Relaxed structures from a DFT study of cyclo[CH2CH2CH2CH2CH2CH2CHCH] adsorbed on Rh(211)

They can include metastable forms and reference structures, such as a clean host or a free molecule. Learned potentials proposed many of the starting structures, and made any amorphous part.

A slab (C8H14Rh72), relaxed in rev-vdW-DF2 with the first 36 atoms held:
94
Lattice="10.4379 0 0 -2.0876 10.227 0 0 0 27.5" pbc="T T F"
Rh 9.394 0.852 6
Rh 7.307 2.557 6
Rh 5.219 4.261 6
Rh 3.131 5.966 6
Rh 1.044 7.67 6
Rh -1.044 9.375 6
Rh 3.479 0 6.778
Rh 1.392 1.704 6.778
Rh -0.696 3.409 6.778
Rh 7.654 5.114 6.778
Rh 5.567 6.818 6.778
Rh 3.479 8.523 6.778
Rh 5.915 0.852 7.556
Rh 3.827 2.557 7.556
Rh 1.74 4.261 7.556
Rh -0.348 5.966 7.556
Rh 8.002 7.67 7.556
Rh 5.915 9.375 7.556
Rh 0 0 8.334
Rh 8.35 1.704 8.334
Rh 6.263 3.409 8.334
Rh 4.175 5.114 8.334
Rh 2.088 6.818 8.334
Rh 0 8.523 8.334
Rh 2.436 0.852 9.112
Rh 0.348 2.557 9.112
Rh 8.698 4.261 9.112
Rh 6.611 5.966 9.112
Rh 4.523 7.67 9.112
Rh 2.436 9.375 9.112
Rh 6.959 0 9.89
Rh 4.871 1.704 9.89
Rh 2.783 3.409 9.89
Rh 0.696 5.114 9.89
Rh -1.392 6.818 9.89
Rh 6.959 8.523 9.89
Rh 9.384 0.837 10.652
Rh 7.297 2.543 10.654
Rh 5.203 4.248 10.658
Rh 3.115 5.951 10.657
Rh 1.031 7.657 10.657
Rh -1.056 9.361 10.658
Rh 1.376 1.679 11.4
Rh 9.728 3.387 11.394
Rh 7.636 5.093 11.395
Rh 5.545 6.8 11.396
Rh 3.457 8.5 11.399
Rh 1.371 10.208 11.399
Rh 5.913 0.848 12.171
Rh 3.84 2.544 12.206
Rh 1.755 4.245 12.2
Rh -0.346 5.965 12.178
Rh 7.998 7.671 12.178
Rh 5.898 9.385 12.196
Rh 8.35 1.715 13.027
Rh 6.265 3.412 13.021
Rh 4.181 5.117 13.034
Rh 2.087 6.819 13.045
Rh -0.002 8.522 13.044
Rh 8.339 10.225 13.041
Rh 2.408 0.837 13.694
Rh 0.33 2.549 13.694
Rh 8.689 4.258 13.691
Rh 6.604 5.96 13.696
Rh 4.514 7.656 13.698
Rh 2.425 9.365 13.693
Rh 2.733 3.39 14.435
Rh 0.647 5.078 14.414
Rh 9.008 6.776 14.417
Rh 6.92 8.474 14.416
Rh 4.855 10.188 14.424
Rh 4.853 1.671 14.475
H 7.794 2.558 16.059
C 5.909 1.559 16.38
H 6.461 3.639 16.435
H 4.396 3.888 16.451
H 6.292 0.536 16.592
C 4.504 1.727 16.566
H 2.807 3.04 16.562
C 6.893 2.658 16.689
H 3.913 0.841 16.836
C 3.873 3.046 16.938
C 7.318 2.626 18.171
H 7.971 1.751 18.334
H 7.941 3.518 18.361
C 3.793 3.342 18.45
H 3.088 4.178 18.59
H 5.568 4.577 18.564
H 3.357 2.47 18.97
H 5.655 1.604 19.121
C 5.134 3.713 19.099
C 6.174 2.575 19.194
H 4.91 4.075 20.115
H 6.632 2.588 20.195

A slab (C8H14Rh72), relaxed in rev-vdW-DF2 with the first 36 atoms held:
94
Lattice="10.4379 0 0 -2.0876 10.227 0 0 0 27.5" pbc="T T F"
Rh 9.394 0.852 6
Rh 7.307 2.557 6
Rh 5.219 4.261 6
Rh 3.131 5.966 6
Rh 1.044 7.67 6
Rh -1.044 9.375 6
Rh 3.479 0 6.778
Rh 1.392 1.704 6.778
Rh -0.696 3.409 6.778
Rh 7.654 5.114 6.778
Rh 5.567 6.818 6.778
Rh 3.479 8.523 6.778
Rh 5.915 0.852 7.556
Rh 3.827 2.557 7.556
Rh 1.74 4.261 7.556
Rh -0.348 5.966 7.556
Rh 8.002 7.67 7.556
Rh 5.915 9.375 7.556
Rh 0 0 8.334
Rh 8.35 1.704 8.334
Rh 6.263 3.409 8.334
Rh 4.175 5.114 8.334
Rh 2.088 6.818 8.334
Rh 0 8.523 8.334
Rh 2.436 0.852 9.112
Rh 0.348 2.557 9.112
Rh 8.698 4.261 9.112
Rh 6.611 5.966 9.112
Rh 4.523 7.67 9.112
Rh 2.436 9.375 9.112
Rh 6.959 0 9.89
Rh 4.871 1.704 9.89
Rh 2.783 3.409 9.89
Rh 0.696 5.114 9.89
Rh -1.392 6.818 9.89
Rh 6.959 8.523 9.89
Rh 9.385 0.838 10.655
Rh 7.291 2.543 10.659
Rh 5.203 4.246 10.657
Rh 3.119 5.952 10.657
Rh 1.032 7.656 10.658
Rh -1.054 9.359 10.652
Rh 1.378 1.682 11.394
Rh 9.723 3.388 11.394
Rh 7.634 5.095 11.395
Rh 5.545 6.796 11.398
Rh 3.459 8.503 11.399
Rh 1.376 10.201 11.4
Rh 5.927 0.841 12.206
Rh 3.843 2.54 12.201
Rh 1.743 4.26 12.178
Rh -0.351 5.966 12.178
Rh 7.987 7.679 12.193
Rh 5.911 9.372 12.174
Rh -0.002 0.009 13.03
Rh 8.351 1.707 13.022
Rh 6.27 3.413 13.034
Rh 4.176 5.114 13.044
Rh 2.086 6.817 13.044
Rh -0.011 8.52 13.041
Rh 2.416 0.843 13.694
Rh 0.339 2.552 13.691
Rh 8.693 4.256 13.696
Rh 6.603 5.952 13.697
Rh 4.514 7.659 13.693
Rh 2.408 9.359 13.693
Rh 4.822 1.684 14.435
Rh 2.734 3.372 14.414
Rh 0.658 5.071 14.418
Rh 9.009 6.77 14.415
Rh 6.94 8.479 14.419
Rh 4.85 10.187 14.484
H 9.825 0.805 16.162
H 8.512 1.968 16.223
C 5.826 10.124 16.438
H 4.825 1.413 16.491
C 6.499 0.019 16.557
C 8.879 1.034 16.684
H 6.455 2.172 16.658
H 6.242 9.122 16.663
H 3.841 9.34 16.799
C 5.848 1.309 16.971
C 9.189 1.286 18.173
H -0.353 1.929 18.208
C 5.597 1.379 18.492
H 7.773 2.892 18.514
H 9.477 0.331 18.651
H 5.213 2.385 18.731
H 4.805 0.662 18.763
C 8.086 1.955 19.009
H 7.118 0.021 19.225
C 6.85 1.086 19.328
H 8.549 2.265 19.959
H 6.572 1.222 20.386

A slab (C8H14Rh72), relaxed in rev-vdW-DF2 with the first 36 atoms held:
94
Lattice="10.4379 0 0 -2.0876 10.227 0 0 0 27.5" pbc="T T F"
Rh 9.394 0.852 6
Rh 7.307 2.557 6
Rh 5.219 4.261 6
Rh 3.131 5.966 6
Rh 1.044 7.67 6
Rh -1.044 9.375 6
Rh 3.479 0 6.778
Rh 1.392 1.704 6.778
Rh -0.696 3.409 6.778
Rh 7.654 5.114 6.778
Rh 5.567 6.818 6.778
Rh 3.479 8.523 6.778
Rh 5.915 0.852 7.556
Rh 3.827 2.557 7.556
Rh 1.74 4.261 7.556
Rh -0.348 5.966 7.556
Rh 8.002 7.67 7.556
Rh 5.915 9.375 7.556
Rh 0 0 8.334
Rh 8.35 1.704 8.334
Rh 6.263 3.409 8.334
Rh 4.175 5.114 8.334
Rh 2.088 6.818 8.334
Rh 0 8.523 8.334
Rh 2.436 0.852 9.112
Rh 0.348 2.557 9.112
Rh 8.698 4.261 9.112
Rh 6.611 5.966 9.112
Rh 4.523 7.67 9.112
Rh 2.436 9.375 9.112
Rh 6.959 0 9.89
Rh 4.871 1.704 9.89
Rh 2.783 3.409 9.89
Rh 0.696 5.114 9.89
Rh -1.392 6.818 9.89
Rh 6.959 8.523 9.89
Rh 9.378 0.837 10.657
Rh 7.294 2.543 10.657
Rh 5.207 4.248 10.658
Rh 3.121 5.95 10.652
Rh 1.035 7.656 10.654
Rh -1.059 9.361 10.658
Rh 1.371 1.686 11.395
Rh 9.72 3.387 11.399
Rh 7.634 5.095 11.399
Rh 5.552 6.792 11.4
Rh 3.465 8.5 11.394
Rh 1.373 10.207 11.395
Rh 5.918 0.851 12.178
Rh 3.824 2.557 12.178
Rh 1.725 4.27 12.192
Rh -0.352 5.964 12.173
Rh 8.015 7.659 12.207
Rh 5.931 9.357 12.201
Rh 0.007 0.005 13.032
Rh 8.351 1.706 13.044
Rh 6.261 3.408 13.044
Rh 4.164 5.111 13.041
Rh 2.086 6.828 13.03
Rh 0.001 8.525 13.022
Rh 2.429 0.847 13.696
Rh 0.34 2.544 13.697
Rh 8.689 4.252 13.694
Rh 6.582 5.95 13.694
Rh 4.504 7.662 13.693
Rh 2.425 9.37 13.692
Rh 4.833 1.662 14.417
Rh 2.745 3.361 14.416
Rh 0.679 5.073 14.418
Rh 6.907 8.507 14.436
Rh 4.82 10.192 14.413
Rh 9.028 6.78 14.483
H 1.456 7.764 16.099
C -0.416 6.742 16.417
H 0.098 8.834 16.414
H 8.467 9.041 16.391
H 6.884 8.16 16.503
H -0.014 5.735 16.646
C 8.612 6.886 16.569
C 0.542 7.869 16.709
H 8.031 5.997 16.844
C 7.948 8.202 16.89
C 0.935 7.891 18.199
H 1.601 7.034 18.402
C 7.828 8.548 18.39
H 1.536 8.8 18.376
H 7.106 9.375 18.486
H -0.86 9.819 18.499
H 7.398 7.685 18.928
H -0.73 6.865 19.14
C -1.287 8.963 19.051
C -0.23 7.847 19.198
H -1.538 9.351 20.052
H 0.207 7.894 20.209

A slab (C8H14Rh72), relaxed in rev-vdW-DF2 with the first 36 atoms held:
94
Lattice="10.4379 0 0 -2.0876 10.227 0 0 0 27.5" pbc="T T F"
Rh 9.394 0.852 6
Rh 7.307 2.557 6
Rh 5.219 4.261 6
Rh 3.131 5.966 6
Rh 1.044 7.67 6
Rh -1.044 9.375 6
Rh 3.479 0 6.778
Rh 1.392 1.704 6.778
Rh -0.696 3.409 6.778
Rh 7.654 5.114 6.778
Rh 5.567 6.818 6.778
Rh 3.479 8.523 6.778
Rh 5.915 0.852 7.556
Rh 3.827 2.557 7.556
Rh 1.74 4.261 7.556
Rh -0.348 5.966 7.556
Rh 8.002 7.67 7.556
Rh 5.915 9.375 7.556
Rh 0 0 8.334
Rh 8.35 1.704 8.334
Rh 6.263 3.409 8.334
Rh 4.175 5.114 8.334
Rh 2.088 6.818 8.334
Rh 0 8.523 8.334
Rh 2.436 0.852 9.112
Rh 0.348 2.557 9.112
Rh 8.698 4.261 9.112
Rh 6.611 5.966 9.112
Rh 4.523 7.67 9.112
Rh 2.436 9.375 9.112
Rh 6.959 0 9.89
Rh 4.871 1.704 9.89
Rh 2.783 3.409 9.89
Rh 0.696 5.114 9.89
Rh -1.392 6.818 9.89
Rh 6.959 8.523 9.89
Rh 9.382 0.838 10.658
Rh 7.296 2.541 10.652
Rh 5.21 4.247 10.653
Rh 3.116 5.953 10.658
Rh 1.027 7.655 10.657
Rh -1.056 9.361 10.656
Rh 1.372 1.685 11.399
Rh 9.727 3.383 11.4
Rh 7.641 5.091 11.394
Rh 5.548 6.798 11.395
Rh 3.458 8.505 11.396
Rh 1.37 10.205 11.399
Rh 5.898 0.863 12.197
Rh 3.826 2.552 12.17
Rh 1.753 4.248 12.206
Rh -0.332 5.949 12.2
Rh 8.005 7.67 12.178
Rh 5.911 9.376 12.178
Rh 10.436 -0.001 13.044
Rh 8.339 1.703 13.042
Rh 6.263 3.419 13.027
Rh 4.177 5.116 13.021
Rh 2.094 6.822 13.034
Rh 0 8.524 13.045
Rh 2.425 0.842 13.693
Rh 0.321 2.542 13.694
Rh 8.682 4.253 13.694
Rh 6.601 5.962 13.691
Rh 4.517 7.665 13.696
Rh 2.426 9.361 13.698
Rh 4.853 1.665 14.426
Rh 0.648 5.097 14.435
Rh 8.997 6.782 14.415
Rh 6.92 8.481 14.417
Rh 4.833 10.178 14.416
Rh 2.764 3.374 14.475
H 5.747 4.199 16.038
C 3.839 3.247 16.372
H 4.441 5.315 16.403
H 2.375 5.61 16.425
H 4.199 2.217 16.592
C 2.439 3.448 16.568
H 0.77 4.798 16.559
C 4.85 4.326 16.669
H 1.83 2.579 16.85
C 1.839 4.785 16.927
C 5.277 4.3 18.15
H 5.908 3.41 18.321
H 5.925 5.177 18.327
C 1.772 5.106 18.434
H 3.577 6.3 18.52
H 1.088 5.961 18.564
H 1.318 4.253 18.969
H 3.594 3.333 19.119
C 3.126 5.454 19.071
C 4.137 4.293 19.176
H 2.915 5.837 20.082
H 4.6 4.309 20.176

A slab (C8H14Rh72), relaxed in rev-vdW-DF2 with the first 36 atoms held:
94
Lattice="10.4379 0 0 -2.0876 10.227 0 0 0 27.5" pbc="T T F"
Rh 9.394 0.852 6
Rh 7.307 2.557 6
Rh 5.219 4.261 6
Rh 3.131 5.966 6
Rh 1.044 7.67 6
Rh -1.044 9.375 6
Rh 3.479 0 6.778
Rh 1.392 1.704 6.778
Rh -0.696 3.409 6.778
Rh 7.654 5.114 6.778
Rh 5.567 6.818 6.778
Rh 3.479 8.523 6.778
Rh 5.915 0.852 7.556
Rh 3.827 2.557 7.556
Rh 1.74 4.261 7.556
Rh -0.348 5.966 7.556
Rh 8.002 7.67 7.556
Rh 5.915 9.375 7.556
Rh 0 0 8.334
Rh 8.35 1.704 8.334
Rh 6.263 3.409 8.334
Rh 4.175 5.114 8.334
Rh 2.088 6.818 8.334
Rh 0 8.523 8.334
Rh 2.436 0.852 9.112
Rh 0.348 2.557 9.112
Rh 8.698 4.261 9.112
Rh 6.611 5.966 9.112
Rh 4.523 7.67 9.112
Rh 2.436 9.375 9.112
Rh 6.959 0 9.89
Rh 4.871 1.704 9.89
Rh 2.783 3.409 9.89
Rh 0.696 5.114 9.89
Rh -1.392 6.818 9.89
Rh 6.959 8.523 9.89
Rh 9.382 0.836 10.653
Rh 7.295 2.542 10.657
Rh 5.207 4.246 10.658
Rh 3.121 5.949 10.657
Rh 1.037 7.658 10.654
Rh -1.058 9.36 10.658
Rh 1.372 1.685 11.394
Rh 9.721 3.385 11.397
Rh 7.638 5.089 11.399
Rh 5.552 6.793 11.397
Rh 3.465 8.5 11.397
Rh 1.373 10.206 11.396
Rh 5.912 0.852 12.176
Rh 3.821 2.56 12.18
Rh 1.719 4.272 12.204
Rh -0.344 5.968 12.177
Rh 8.014 7.655 12.199
Rh 5.922 9.364 12.184
Rh 0.003 0 13.037
Rh 8.348 1.693 13.04
Rh 6.259 3.406 13.045
Rh 4.174 5.114 13.043
Rh 2.095 6.827 13.032
Rh 0.001 8.522 13.027
Rh 2.43 0.843 13.693
Rh 0.338 2.532 13.693
Rh 8.683 4.227 13.689
Rh 6.598 5.954 13.696
Rh 4.518 7.662 13.697
Rh 2.429 9.37 13.695
Rh 4.832 1.661 14.418
Rh 2.747 3.359 14.415
Rh 0.689 5.061 14.438
Rh 6.921 8.496 14.419
Rh 4.83 10.186 14.414
Rh 9.014 6.799 14.464
H 0.081 8.099 16.19
H 0.545 5.759 16.32
C -0.557 6.037 16.328
C -0.789 7.45 16.367
H 9.13 4.048 16.558
H 8.194 8.99 16.721
H 7.957 5.294 16.972
C 9.024 5.025 17.061
C 8.567 8.068 17.211
H 7.708 7.385 17.302
C 9.394 4.846 18.546
H -0.653 9.295 18.52
H 0.042 4.657 18.627
C -1.342 8.438 18.613
H 0.333 7.08 18.837
H 8.897 3.925 18.895
H 8.242 8.786 19.219
C -0.622 7.299 19.345
H 7.93 6.198 19.4
C 9.011 5.99 19.497
H -0.346 7.674 20.343
H 9.146 5.612 20.523
